Relaxed structures from a DFT study of these cases:
- Mo(CO)6 adsorbed on a full inhibitor layer of N,N-dimethylaniline (bound by PhNMe2 → C8H10N* + ½ H2; 2.0 per nm²) on bare W(110)
- the reaction Mo(CO)6 → Mo(CO)5* + CO* at a full inhibitor layer of N,N-dimethylaniline (bound by PhNMe2 → C8H10N* + ½ H2; 2.0 per nm²) on bare W(110)
- Mo(CO)6 adsorbed on a full inhibitor layer of N,N-dimethylaniline (bound by PhNMe2 → C8H10N* + ½ H2; 2.0 per nm²), less one molecule per cell, on bare W(110)
- the reaction Mo(CO)6 → Mo(CO)5* + CO* at a full inhibitor layer of N,N-dimethylaniline (bound by PhNMe2 → C8H10N* + ½ H2; 2.0 per nm²), less one molecule per cell, on bare W(110)

They can include metastable forms and reference structures, such as a clean host or a free molecule. Learned potentials proposed many of the starting structures, and made any amorphous part.

A slab (C22H20MoN2O6W84), relaxed in r2SCAN+rVV10 with the first 42 atoms held:
135
Lattice="12.9382 0 0 -5.9863 11.47 0 0 0 27.5" pbc="T T F"
W 3.862 0.273 6
W 11.586 0.819 6
W 6.373 1.365 6
W 1.159 1.912 6
W 8.883 2.458 6
W 3.669 3.004 6
W -1.545 3.55 6
W 6.179 4.096 6
W 0.965 4.643 6
W 8.69 5.189 6
W 3.476 5.735 6
W -1.738 6.281 6
W 5.986 6.827 6
W 0.772 7.374 6
W 8.497 7.92 6
W 3.283 8.466 6
W -1.931 9.012 6
W 5.793 9.558 6
W 0.579 10.104 6
W -4.635 10.651 6
W 3.09 11.197 6
W 0 0 8.235
W 7.724 0.546 8.235
W 2.51 1.092 8.235
W 10.235 1.639 8.235
W 5.021 2.185 8.235
W -0.193 2.731 8.235
W 7.531 3.277 8.235
W 2.317 3.823 8.235
W 10.042 4.37 8.235
W 4.828 4.916 8.235
W -0.386 5.462 8.235
W 7.338 6.008 8.235
W 2.124 6.554 8.235
W -3.09 7.101 8.235
W 4.635 7.647 8.235
W -0.579 8.193 8.235
W 7.145 8.739 8.235
W 1.931 9.285 8.235
W -3.283 9.832 8.235
W 4.441 10.378 8.235
W -0.772 10.924 8.235
W -4.648 10.667 10.445
W 3.84 0.281 10.474
W 11.598 0.814 10.479
W 6.362 1.343 10.47
W 1.149 1.898 10.466
W 8.877 2.465 10.455
W 3.663 3.009 10.474
W -1.551 3.54 10.467
W 6.199 4.101 10.466
W 0.967 4.645 10.479
W 8.698 5.203 10.459
W 3.477 5.75 10.458
W -1.74 6.282 10.483
W 5.987 6.813 10.475
W 0.779 7.385 10.461
W 8.487 7.919 10.482
W 3.275 8.472 10.478
W -1.922 9.019 10.475
W 5.788 9.551 10.478
W 0.578 10.096 10.481
W 3.081 11.206 10.475
W 7.737 0.565 12.64
W 7.567 3.282 12.573
W 2.354 3.791 12.616
W -0.386 5.438 12.593
W 7.144 8.745 12.619
W 12.918 -0.001 12.735
W 2.575 1.076 12.721
W 10.201 1.661 12.669
W 5.091 2.227 12.696
W -0.145 2.727 12.693
W 10.065 4.35 12.654
W 4.818 4.904 12.687
W 7.37 6.028 12.722
W 2.122 6.542 12.72
W -3.075 7.045 12.695
W 4.599 7.673 12.725
W -0.625 8.158 12.684
W 1.892 9.258 12.66
W -3.296 9.811 12.653
W 4.43 10.368 12.746
W -0.701 10.918 12.742
C -2.374 8.803 14.151
C 0.491 10.257 14.169
C 3.994 1.167 14.303
C -1.249 4.265 14.44
O -1.902 7.597 14.458
C 9.567 0.486 14.627
C 3.312 4.879 14.621
C 7.601 7.361 14.564
C 11.664 1.773 14.717
C 5.42 6.162 14.721
O 4.827 2.061 14.755
N -0.544 3.008 14.826
H 10.634 4.271 14.814
H 7.07 8.295 14.838
H 8.513 0.475 14.945
C 12.46 0.551 14.88
C 10.233 1.761 14.861
H 2.85 3.923 14.923
C 4.754 4.895 14.853
C 2.517 6.09 14.872
N 6.865 6.14 14.866
C 3.245 7.327 14.865
C 4.698 7.421 14.891
O 1.353 9.782 14.923
C 4.3 10.695 14.884
C 5.741 10.786 14.9
H -0.772 5.087 14.995
H 8.531 7.368 15.129
H 5.211 4.044 15.33
H 2.721 8.187 15.253
H 6.265 9.956 15.348
Mo -2.386 10.709 15.303
H 9.699 2.545 15.38
H 0.418 0.585 15.484
H 1.636 6.039 15.502
H 5.131 8.181 15.535
H 3.813 9.948 15.5
H 7.121 4.287 15.837
H 1.149 2.365 15.909
H 0.856 4.103 15.913
H 8.5 5.39 15.907
C 0.377 3.129 15.968
C 7.414 5.328 15.962
C -4.012 10.258 16.262
C -1.333 9.491 16.447
C 3.939 0.488 16.827
H -0.175 3.04 16.908
H 7.064 5.706 16.927
O -4.951 9.908 16.856
O -0.7 8.785 17.1
O 4.122 1.162 17.742

A slab (C22H20MoN2O6W84), relaxed in r2SCAN+rVV10 with the first 42 atoms held:
135
Lattice="12.9382 0 0 -5.9863 11.47 0 0 0 27.5" pbc="T T F"
W 3.862 0.273 6
W 11.586 0.819 6
W 6.373 1.365 6
W 1.159 1.912 6
W 8.883 2.458 6
W 3.669 3.004 6
W -1.545 3.55 6
W 6.179 4.096 6
W 0.965 4.643 6
W 8.69 5.189 6
W 3.476 5.735 6
W -1.738 6.281 6
W 5.986 6.827 6
W 0.772 7.374 6
W 8.497 7.92 6
W 3.283 8.466 6
W -1.931 9.012 6
W 5.793 9.558 6
W 0.579 10.104 6
W -4.635 10.651 6
W 3.09 11.197 6
W 0 0 8.235
W 7.724 0.546 8.235
W 2.51 1.092 8.235
W 10.235 1.639 8.235
W 5.021 2.185 8.235
W -0.193 2.731 8.235
W 7.531 3.277 8.235
W 2.317 3.823 8.235
W 10.042 4.37 8.235
W 4.828 4.916 8.235
W -0.386 5.462 8.235
W 7.338 6.008 8.235
W 2.124 6.554 8.235
W -3.09 7.101 8.235
W 4.635 7.647 8.235
W -0.579 8.193 8.235
W 7.145 8.739 8.235
W 1.931 9.285 8.235
W -3.283 9.832 8.235
W 4.441 10.378 8.235
W -0.772 10.924 8.235
W 3.823 0.299 10.43
W 11.596 0.811 10.489
W 6.371 1.37 10.471
W 1.142 1.905 10.475
W 8.877 2.451 10.468
W 3.649 3.022 10.471
W -1.553 3.538 10.483
W 6.185 4.101 10.46
W 0.967 4.652 10.485
W 8.684 5.181 10.471
W 3.477 5.748 10.453
W -1.735 6.292 10.491
W 5.993 6.81 10.471
W 0.769 7.382 10.484
W 8.499 7.909 10.48
W 3.287 8.466 10.458
W -1.926 9.008 10.464
W 5.793 9.552 10.469
W 0.591 10.097 10.453
W -4.635 10.656 10.471
W 3.078 11.21 10.486
W -0.837 10.905 12.535
W 2.368 3.783 12.647
W -0.383 5.488 12.645
W -3.046 7.127 12.645
W 7.164 8.75 12.601
W 1.919 9.269 12.631
W 12.876 0.005 12.724
W 2.567 1.104 12.749
W 10.18 1.645 12.667
W 5.069 2.166 12.669
W -0.148 2.774 12.69
W 7.581 3.293 12.657
W 10.072 4.385 12.658
W 4.827 4.925 12.676
W 7.355 6.003 12.712
W 2.156 6.508 12.703
W 4.609 7.675 12.713
W -0.582 8.156 12.748
W -3.299 9.814 12.658
W 4.404 10.355 12.746
W 7.704 0.459 12.767
C 0.439 10.268 13.975
C 6.505 2.206 14.23
C -3.649 11.33 14.29
C -1.273 4.25 14.433
O 0.681 8.993 14.405
C 7.652 7.388 14.479
C 9.584 0.466 14.646
C 3.342 4.909 14.631
C 11.649 1.77 14.722
C 5.454 6.206 14.708
H 7.164 8.356 14.749
N -0.563 3.004 14.823
O 7.383 2.974 14.778
H 10.618 4.274 14.829
C 4.79 4.928 14.839
C 3.265 7.361 14.826
C 12.448 0.554 14.891
C 10.221 1.753 14.861
C 2.541 6.119 14.864
N 6.9 6.201 14.884
C 4.719 7.456 14.878
C 4.317 10.679 14.898
C 5.756 10.78 14.928
H 8.532 0.436 14.957
H 2.879 3.961 14.951
H -0.772 5.084 14.954
H 8.612 7.396 15.006
O -3.803 10.378 15.032
Mo 5.286 0.573 15.094
H 2.731 8.23 15.188
H 5.278 4.09 15.316
H 9.654 2.532 15.35
H 6.301 9.958 15.371
H 0.407 0.606 15.49
H 1.663 6.07 15.498
H 5.146 8.223 15.516
H 3.835 9.934 15.521
H 1.125 2.377 15.923
H 0.843 4.11 15.892
C 0.355 3.141 15.965
H 8.489 5.451 16.004
C 7.413 5.582 16.119
C 4.144 1.75 16.21
C -1.257 10.426 16.171
H 6.966 4.609 16.274
C 6.7 0.747 16.441
O -1.479 9.505 16.817
O 3.483 2.401 16.905
H -0.2 3.073 16.905
H 7.207 6.244 16.966
O 7.521 0.908 17.236
